Relaxed crystal structures

InCl3 (R-3c), relaxed in r2SCAN+rVV10:
{"group": "R-3c", "cell": {"a": 6.227, "c": 17.196}, "sites": [["In", "6b", 0, 0, 0], ["Cl", "18e", 0.3291, 0, 0.25]]}

InAlCl4 (I41/a), relaxed in r2SCAN+rVV10:
{"group": "I4_1/a", "origin": 2, "cell": {"a": 6.597, "c": 15.542}, "sites": [["Al", "4a", 0, 0.25, 0.125], ["In", "4b", 0, 0.25, 0.625], ["Cl", "16f", 0.2383, 0.1226, 0.0474]]}

Na3InCl6 (P21/c), relaxed in r2SCAN+rVV10:
{"group": "P2_1/n", "cell": {"a": 6.617, "b": 7.136, "c": 9.839, "beta": 90.96}, "sites": [["In", "2a", 0, 0, 0], ["Na", "2d", 0, 0, 0.5], ["Na", "4e", 0.5347, 0.9101, 0.2433], ["Cl", "4e", 0.1433, 0.0566, 0.2372], ["Cl", "4e", 0.6889, 0.1769, 0.0651], ["Cl", "4e", 0.1655, 0.3013, 0.9241]]}
